Relaxed structures: In0.3125Ga0.6875As/GaAs0.75Sb0.25 on GaAs(001)

Each layer is strained to the substrate's lattice, and an alloy is one quasirandom cell.

A superlattice of the two layers (As42Ga39In9Sb6), relaxed in r2SCAN:
96
Lattice="7.9917 0 0 0 7.9917 0 0 0 35.3618" pbc="T T T"
In 0.022 4.008 0.693
In 0.066 7.974 0.732
Ga 3.963 3.933 0.805
In 3.935 0.078 0.859
As 5.926 4.053 2.224
As 2.052 3.968 2.344
As 6.032 7.91 2.321
As 1.96 0.019 2.498
Ga 5.981 5.961 3.733
In 6.014 2.011 3.806
Ga 2.007 5.955 3.802
Ga 1.989 2.029 3.857
As 4.023 5.979 5.192
As 7.961 5.964 5.185
As 3.924 1.997 5.32
As 0.081 2.009 5.355
Ga 4.006 4.025 6.657
Ga 7.981 4.036 6.684
Ga 4.002 7.947 6.651
Ga 7.984 7.939 6.671
As 2.006 4.095 8.027
As 2.014 7.883 8.044
As 5.985 3.997 8.096
As 5.973 7.986 8.113
In 2.021 2.005 9.542
Ga 5.97 2.014 9.538
Ga 2.02 5.976 9.525
Ga 5.976 5.976 9.53
As 0.014 5.984 10.878
As 7.892 1.994 11
As 3.985 5.907 10.967
As 4.093 2.096 11.095
In 4.011 7.953 12.55
In 0.016 4.032 12.572
Ga 3.998 4.048 12.558
In 0 7.943 12.559
As 2.104 4.002 14.127
As 5.901 4.126 14.064
As 2.012 0 14.179
As 5.996 7.872 14.172
Ga 2.044 1.995 15.562
In 5.967 2.032 15.572
Ga 2.021 6 15.571
Ga 5.976 5.969 15.64
As 0.11 2.001 17.021
As 0.026 5.989 17.004
As 3.903 1.984 17.121
As 3.974 6.01 17.052
Ga 0.018 0.012 18.44
Ga 0.102 3.985 18.396
Ga 3.895 4.014 18.453
Ga 3.986 7.977 18.528
As 1.971 0.002 19.906
As 6.028 0.028 19.913
As 1.973 3.992 19.92
Sb 6.018 3.984 19.922
Ga 1.99 1.991 21.342
Ga 1.923 5.998 21.286
Ga 6.109 6.094 21.394
Ga 6.001 1.917 21.475
As 0.049 1.981 22.833
As 3.946 1.977 22.828
As 0.063 6.011 22.838
Sb 3.972 6.005 22.834
Ga 0.081 3.993 24.241
Ga 0.101 0.004 24.264
Ga 3.889 0.088 24.341
Ga 3.906 3.899 24.324
As 1.975 0.015 25.796
Sb 6.008 0.015 25.805
As 1.973 3.981 25.793
Sb 6.011 3.982 25.813
Ga 1.976 1.982 27.225
Ga 1.992 6.01 27.207
Ga 6.009 1.995 27.427
Ga 5.993 5.998 27.41
As 0.055 1.974 28.73
As 3.938 1.983 28.708
As 0.054 6.023 28.733
As 3.935 6.014 28.715
Ga 0.103 3.984 30.076
Ga 3.884 3.995 30.083
Ga 0.023 0.023 30.197
Ga 3.966 0.007 30.167
As 2.008 0.031 31.62
As 5.978 0.034 31.594
As 1.986 3.97 31.583
Sb 5.995 3.991 31.563
Ga 1.945 5.983 32.941
Ga 5.958 1.94 33.137
Ga 2.016 2.014 33.072
Ga 6.051 6.087 33.052
As 0.042 6.013 34.416
As 0.012 1.977 34.456
Sb 3.953 5.939 34.548
As 3.968 2.07 34.577
